Relaxed structures from a DFT study of the gas-phase ligand exchange SiCl(CH3)3 + SiH3N(CH3)2 → Si(CH3)3(N(CH3)2) + SiH3Cl

They can include metastable forms and fragments. Learned potentials proposed many of the starting structures.

A free molecule (5 C, 15 H, 1 N and 1 Si atoms, singlet), relaxed in ωB97X-D3(BJ):
22
pbc="F F F"
C 1.312 -1.571 0.821
H 1.986 -0.803 1.226
H 1.804 -2.025 -0.065
H 1.217 -2.364 1.586
N 0.013 -1.003 0.514
C -0.922 -2.001 0.029
H -1.059 -2.801 0.779
H -1.908 -1.552 -0.157
H -0.585 -2.485 -0.912
Si -0.095 0.627 -0.074
C -1.878 1.188 0.022
H -1.94 2.262 -0.217
H -2.525 0.656 -0.692
H -2.288 1.041 1.034
C 0.974 1.728 0.997
H 2.049 1.528 0.865
H 0.803 2.783 0.728
H 0.729 1.606 2.065
C 0.486 0.774 -1.854
H -0.123 0.144 -2.523
H 0.414 1.813 -2.215
H 1.536 0.455 -1.956
